Relaxed surfaces of V2B3 (Cmcm)

Miller indices refer to the conventional cell with roughly a = 3.1 Å, b = 18.4 Å, c = 3.0 Å. A slab's termination, or an adsorbate's site, needn't be the most stable one. Unless it was free, the lattice is the bulk crystal's, which may come from another functional.

A (111) slab (24 B and 16 V atoms), relaxed in r2SCAN with the first 24 atoms held:
40
Lattice="4.2369 0 0 -1.0778 9.2297 0 0 0 22.5713" pbc="T T F"
B 0.582 2.961 6.061
V 2.642 3.594 6.194
V 0.513 5.139 6.367
B 2.687 5.789 6.37
B 3.803 0.134 6.81
B 3.736 1.811 6.762
V 1.616 1.042 6.981
B 1.596 6.681 7.379
B 1.594 8.381 7.562
V -0.525 7.522 7.659
B 2.728 2.632 8.133
V 0.593 3.326 8.235
V 2.713 4.947 8.399
B 0.595 5.605 8.475
B 0.595 9.113 8.88
V 3.791 0.74 8.979
B 1.672 1.597 9.078
B -0.446 6.417 9.635
V 1.672 7.275 9.734
B -0.446 8.131 9.833
B 0.632 2.41 10.238
V 2.75 3.067 10.314
V 0.632 4.704 10.503
B 2.75 5.362 10.579
B 2.753 8.877 10.987
V 1.719 0.498 11.064
B 3.83 1.368 11.204
B 1.694 6.169 11.728
V -0.411 7.034 11.796
B 1.686 7.899 11.937
V 0.705 2.814 12.384
B 2.833 2.174 12.51
V 2.802 4.49 12.57
B 0.691 5.062 12.849
V 3.908 0.191 13.089
B 1.74 1.111 13.244
B 0.715 8.676 13.362
B -0.394 5.964 13.814
V 1.772 6.805 13.765
B -0.398 7.596 14.012

A (111) slab (24 B and 16 V atoms), relaxed in r2SCAN with the first 23 atoms held:
40
Lattice="4.2369 0 0 -1.0778 9.2297 0 0 0 22.5713" pbc="T T F"
B -0.396 7.595 6.056
B -0.39 5.963 6.255
V 1.774 6.805 6.3
B 0.716 8.677 6.706
B 1.739 1.113 6.823
V 3.908 0.192 6.983
B 0.695 5.06 7.22
V 2.805 4.487 7.5
B 2.834 2.169 7.568
V 0.703 2.81 7.689
B 1.687 7.899 8.13
B 1.71 6.174 8.332
V -0.406 7.034 8.273
B 3.828 1.354 8.889
V 1.71 0.497 8.988
B 2.75 8.87 9.087
B 2.75 5.362 9.492
V 0.632 4.704 9.568
B 0.632 2.41 9.833
V 2.75 3.067 9.757
B -0.446 8.131 10.238
V 1.672 7.275 10.337
B -0.446 6.417 10.436
B 1.674 1.587 10.986
V 3.792 0.74 11.076
B 0.605 9.101 11.221
B 0.602 5.626 11.597
V 2.702 4.918 11.656
V 0.593 3.322 11.833
B 2.728 2.623 11.934
V -0.523 7.515 12.412
B 1.601 8.374 12.519
B 1.601 6.674 12.693
V 1.619 1.041 13.09
B 3.808 0.131 13.261
B 3.739 1.806 13.306
V 0.514 5.13 13.698
B 2.69 5.776 13.692
V 2.644 3.586 13.873
B 0.584 2.955 14.006

A (111) slab with H added as an adsorbate (48 B, 1 H and 32 V atoms), relaxed in r2SCAN with the first 46 atoms held:
81
Lattice="8.4738 0 0 -1.0778 9.2297 0 0 0 22.5713" pbc="T T F"
B -0.396 7.595 6.056
B 3.841 7.595 6.056
B -0.39 5.963 6.255
B 3.847 5.963 6.255
V 1.774 6.805 6.3
V 6.011 6.805 6.3
B 0.716 8.677 6.706
B 4.953 8.677 6.706
B 1.739 1.113 6.823
B 5.976 1.113 6.823
V 3.908 0.192 6.983
V 8.145 0.192 6.983
B 0.695 5.06 7.22
B 4.932 5.06 7.22
V 2.805 4.487 7.5
V 7.042 4.487 7.5
B 2.834 2.169 7.568
B 7.071 2.169 7.568
V 0.703 2.81 7.689
V 4.94 2.81 7.689
B 1.687 7.899 8.13
B 5.924 7.899 8.13
B 1.71 6.174 8.332
B 5.947 6.174 8.332
V -0.406 7.034 8.273
V 3.83 7.034 8.273
B 3.828 1.354 8.889
B 8.065 1.354 8.889
V 1.71 0.497 8.988
V 5.947 0.497 8.988
B 2.75 8.87 9.087
B 6.987 8.87 9.087
B 2.75 5.362 9.492
B 6.987 5.362 9.492
V 0.632 4.704 9.568
V 4.869 4.704 9.568
B 0.632 2.41 9.833
B 4.869 2.41 9.833
V 2.75 3.067 9.757
V 6.987 3.067 9.757
B -0.446 8.131 10.238
B 3.791 8.131 10.238
V 1.672 7.275 10.337
V 5.909 7.275 10.337
B -0.446 6.417 10.436
B 3.791 6.417 10.436
B 1.671 1.587 10.987
B 5.91 1.586 10.987
V 3.789 0.738 11.078
V 8.029 0.733 11.078
B 0.604 9.099 11.22
B 4.843 9.1 11.218
B 0.6 5.626 11.594
B 4.837 5.625 11.596
V 2.701 4.915 11.653
V 6.941 4.926 11.665
V 0.591 3.327 11.842
V 4.829 3.321 11.834
B 2.726 2.619 11.936
B 6.964 2.622 11.934
V -0.516 7.525 12.409
V 3.712 7.515 12.413
B 1.605 8.376 12.516
B 5.833 8.369 12.516
B 1.616 6.669 12.67
B 5.824 6.666 12.688
V 1.62 1.042 13.09
V 5.857 1.037 13.093
B 3.808 0.13 13.262
B 8.043 0.128 13.252
B 3.737 1.804 13.305
B 7.974 1.797 13.323
V 0.529 5.113 13.692
V 4.735 5.12 13.693
B 2.683 5.771 13.692
B 6.889 5.764 13.737
V 2.639 3.58 13.879
V 6.875 3.569 13.869
B 0.571 2.956 14.01
B 4.816 2.953 14.008
H -0.651 6.577 14.194

A (111) slab with H added as an adsorbate (48 B, 1 H and 32 V atoms), relaxed in r2SCAN with the first 46 atoms held:
81
Lattice="8.4738 0 0 -1.0778 9.2297 0 0 0 22.5713" pbc="T T F"
B -0.396 7.595 6.056
B 3.841 7.595 6.056
B -0.39 5.963 6.255
B 3.847 5.963 6.255
V 1.774 6.805 6.3
V 6.011 6.805 6.3
B 0.716 8.677 6.706
B 4.953 8.677 6.706
B 1.739 1.113 6.823
B 5.976 1.113 6.823
V 3.908 0.192 6.983
V 8.145 0.192 6.983
B 0.695 5.06 7.22
B 4.932 5.06 7.22
V 2.805 4.487 7.5
V 7.042 4.487 7.5
B 2.834 2.169 7.568
B 7.071 2.169 7.568
V 0.703 2.81 7.689
V 4.94 2.81 7.689
B 1.687 7.899 8.13
B 5.924 7.899 8.13
B 1.71 6.174 8.332
B 5.947 6.174 8.332
V -0.406 7.034 8.273
V 3.83 7.034 8.273
B 3.828 1.354 8.889
B 8.065 1.354 8.889
V 1.71 0.497 8.988
V 5.947 0.497 8.988
B 2.75 8.87 9.087
B 6.987 8.87 9.087
B 2.75 5.362 9.492
B 6.987 5.362 9.492
V 0.632 4.704 9.568
V 4.869 4.704 9.568
B 0.632 2.41 9.833
B 4.869 2.41 9.833
V 2.75 3.067 9.757
V 6.987 3.067 9.757
B -0.446 8.131 10.238
B 3.791 8.131 10.238
V 1.672 7.275 10.337
V 5.909 7.275 10.337
B -0.446 6.417 10.436
B 3.791 6.417 10.436
B 1.673 1.587 10.99
B 5.911 1.589 10.986
V 3.791 0.739 11.077
V 8.03 0.737 11.077
B 0.611 9.096 11.204
B 4.844 9.102 11.217
B 0.599 5.629 11.597
B 4.836 5.63 11.599
V 2.699 4.919 11.663
V 6.936 4.922 11.658
V 0.596 3.32 11.844
V 4.83 3.325 11.829
B 2.728 2.622 11.93
B 6.966 2.623 11.935
V -0.523 7.522 12.413
V 3.715 7.52 12.412
B 1.602 8.382 12.511
B 5.84 8.379 12.518
B 1.601 6.684 12.694
B 5.838 6.679 12.692
V 1.626 1.027 13.081
V 5.852 1.039 13.088
B 3.815 0.132 13.259
B 8.048 0.139 13.265
B 3.752 1.808 13.282
B 7.956 1.817 13.287
V 0.509 5.15 13.691
V 4.749 5.139 13.703
B 2.677 5.778 13.693
B 6.92 5.781 13.693
V 2.65 3.596 13.861
V 6.86 3.596 13.864
B 4.812 2.963 14.005
B 0.54 2.974 14.052
H 1.483 2.336 14.691

A (111) slab with H added as an adsorbate (48 B, 1 H and 32 V atoms), relaxed in r2SCAN with the first 46 atoms held:
81
Lattice="8.4738 0 0 -1.0778 9.2297 0 0 0 22.5713" pbc="T T F"
B -0.396 7.595 6.056
B 3.841 7.595 6.056
B -0.39 5.963 6.255
B 3.847 5.963 6.255
V 1.774 6.805 6.3
V 6.011 6.805 6.3
B 0.716 8.677 6.706
B 4.953 8.677 6.706
B 1.739 1.113 6.823
B 5.976 1.113 6.823
V 3.908 0.192 6.983
V 8.145 0.192 6.983
B 0.695 5.06 7.22
B 4.932 5.06 7.22
V 2.805 4.487 7.5
V 7.042 4.487 7.5
B 2.834 2.169 7.568
B 7.071 2.169 7.568
V 0.703 2.81 7.689
V 4.94 2.81 7.689
B 1.687 7.899 8.13
B 5.924 7.899 8.13
B 1.71 6.174 8.332
B 5.947 6.174 8.332
V -0.406 7.034 8.273
V 3.83 7.034 8.273
B 3.828 1.354 8.889
B 8.065 1.354 8.889
V 1.71 0.497 8.988
V 5.947 0.497 8.988
B 2.75 8.87 9.087
B 6.987 8.87 9.087
B 2.75 5.362 9.492
B 6.987 5.362 9.492
V 0.632 4.704 9.568
V 4.869 4.704 9.568
B 0.632 2.41 9.833
B 4.869 2.41 9.833
V 2.75 3.067 9.757
V 6.987 3.067 9.757
B -0.446 8.131 10.238
B 3.791 8.131 10.238
V 1.672 7.275 10.337
V 5.909 7.275 10.337
B -0.446 6.417 10.436
B 3.791 6.417 10.436
B 1.673 1.588 10.988
B 5.909 1.586 10.986
V 3.79 0.737 11.077
V 8.026 0.736 11.077
B 0.605 9.101 11.218
B 4.842 9.101 11.218
B 0.602 5.63 11.596
B 4.841 5.624 11.593
V 2.704 4.918 11.66
V 6.94 4.917 11.652
V 0.591 3.321 11.834
V 4.828 3.322 11.837
B 2.727 2.624 11.936
B 6.965 2.618 11.932
V -0.527 7.516 12.413
V 3.713 7.514 12.41
B 1.598 8.379 12.513
B 5.836 8.374 12.519
B 1.586 6.684 12.717
B 5.839 6.674 12.687
V 1.616 1.042 13.091
V 5.856 1.037 13.091
B 3.811 0.127 13.26
B 8.044 0.129 13.261
B 3.738 1.801 13.314
B 7.973 1.803 13.309
V 0.486 5.116 13.676
V 4.77 5.12 13.69
B 2.682 5.796 13.676
B 6.908 5.765 13.694
V 2.637 3.558 13.88
V 6.875 3.579 13.869
B 4.816 2.948 14.013
B 0.58 2.954 14.009
H 3.154 5.262 14.752

A (111) slab (48 B and 32 V atoms), relaxed in HSE06+D4 with the first 46 atoms held:
80
Lattice="8.4738 0 0 -1.0778 9.2297 0 0 0 22.5713" pbc="T T F"
B -0.396 7.595 6.056
B 3.841 7.595 6.056
B -0.39 5.963 6.255
B 3.847 5.963 6.255
V 1.774 6.805 6.3
V 6.011 6.805 6.3
B 0.716 8.677 6.706
B 4.953 8.677 6.706
B 1.739 1.113 6.823
B 5.976 1.113 6.823
V 3.908 0.192 6.983
V 8.145 0.192 6.983
B 0.695 5.06 7.22
B 4.932 5.06 7.22
V 2.805 4.487 7.5
V 7.042 4.487 7.5
B 2.834 2.169 7.568
B 7.071 2.169 7.568
V 0.703 2.81 7.689
V 4.94 2.81 7.689
B 1.687 7.899 8.13
B 5.924 7.899 8.13
B 1.71 6.174 8.332
B 5.947 6.174 8.332
V -0.406 7.034 8.273
V 3.83 7.034 8.273
B 3.828 1.354 8.889
B 8.065 1.354 8.889
V 1.71 0.497 8.988
V 5.947 0.497 8.988
B 2.75 8.87 9.087
B 6.987 8.87 9.087
B 2.75 5.362 9.492
B 6.987 5.362 9.492
V 0.632 4.704 9.568
V 4.869 4.704 9.568
B 0.632 2.41 9.833
B 4.869 2.41 9.833
V 2.75 3.067 9.757
V 6.987 3.067 9.757
B -0.446 8.131 10.238
B 3.791 8.131 10.238
V 1.672 7.275 10.337
V 5.909 7.275 10.337
B -0.446 6.417 10.436
B 3.791 6.417 10.436
V 3.801 0.743 11.044
V 8.038 0.743 11.044
B 1.682 1.586 10.952
B 5.919 1.586 10.952
B 0.616 9.107 11.198
B 4.853 9.107 11.198
V 2.713 4.905 11.627
V 6.95 4.905 11.627
B 0.616 5.612 11.568
B 4.853 5.612 11.568
V 0.61 3.323 11.784
V 4.847 3.323 11.784
B 2.742 2.623 11.884
B 6.979 2.623 11.884
V -0.506 7.51 12.375
V 3.731 7.51 12.375
B 1.619 8.374 12.475
B 5.856 8.374 12.475
B 1.616 6.669 12.651
B 5.853 6.669 12.651
V 1.644 1.05 13.038
V 5.881 1.05 13.038
B 3.836 0.141 13.191
B 8.073 0.141 13.191
B 3.757 1.819 13.237
B 7.994 1.819 13.237
B 2.713 5.761 13.633
B 6.95 5.761 13.633
V 0.536 5.124 13.651
V 4.772 5.124 13.651
V 2.667 3.604 13.801
V 6.904 3.604 13.801
B 0.604 2.98 13.929
B 4.841 2.98 13.929

A (111) slab with H added as an adsorbate (48 B, 1 H and 32 V atoms), relaxed in HSE06+D4 with the first 46 atoms held:
81
Lattice="8.4738 0 0 -1.0778 9.2297 0 0 0 22.5713" pbc="T T F"
B -0.396 7.595 6.056
B 3.841 7.595 6.056
B -0.39 5.963 6.255
B 3.847 5.963 6.255
V 1.774 6.805 6.3
V 6.011 6.805 6.3
B 0.716 8.677 6.706
B 4.953 8.677 6.706
B 1.739 1.113 6.823
B 5.976 1.113 6.823
V 3.908 0.192 6.983
V 8.145 0.192 6.983
B 0.695 5.06 7.22
B 4.932 5.06 7.22
V 2.805 4.487 7.5
V 7.042 4.487 7.5
B 2.834 2.169 7.568
B 7.071 2.169 7.568
V 0.703 2.81 7.689
V 4.94 2.81 7.689
B 1.687 7.899 8.13
B 5.924 7.899 8.13
B 1.71 6.174 8.332
B 5.947 6.174 8.332
V -0.406 7.034 8.273
V 3.83 7.034 8.273
B 3.828 1.354 8.889
B 8.065 1.354 8.889
V 1.71 0.497 8.988
V 5.947 0.497 8.988
B 2.75 8.87 9.087
B 6.987 8.87 9.087
B 2.75 5.362 9.492
B 6.987 5.362 9.492
V 0.632 4.704 9.568
V 4.869 4.704 9.568
B 0.632 2.41 9.833
B 4.869 2.41 9.833
V 2.75 3.067 9.757
V 6.987 3.067 9.757
B -0.446 8.131 10.238
B 3.791 8.131 10.238
V 1.672 7.275 10.337
V 5.909 7.275 10.337
B -0.446 6.417 10.436
B 3.791 6.417 10.436
V 3.799 0.74 11.046
V 8.042 0.73 11.047
B 1.68 1.585 10.952
B 5.919 1.585 10.954
B 0.613 9.102 11.2
B 4.853 9.105 11.195
V 2.713 4.901 11.623
V 6.953 4.913 11.635
B 0.616 5.61 11.563
B 4.851 5.609 11.565
V 0.609 3.331 11.798
V 4.846 3.324 11.785
B 2.739 2.621 11.888
B 6.977 2.626 11.884
V -0.5 7.514 12.374
V 3.729 7.508 12.375
B 1.625 8.374 12.47
B 5.849 8.367 12.47
B 1.633 6.662 12.626
B 5.836 6.66 12.644
V 5.882 1.046 13.041
V 1.645 1.052 13.039
B 3.836 0.138 13.193
B 8.068 0.135 13.183
B 3.758 1.815 13.239
B 7.992 1.807 13.259
V 0.549 5.106 13.642
V 4.76 5.112 13.643
B 2.712 5.758 13.628
B 6.914 5.751 13.674
V 2.666 3.593 13.812
V 6.9 3.583 13.799
B 0.594 2.975 13.93
B 4.841 2.97 13.931
H -0.621 6.578 14.123
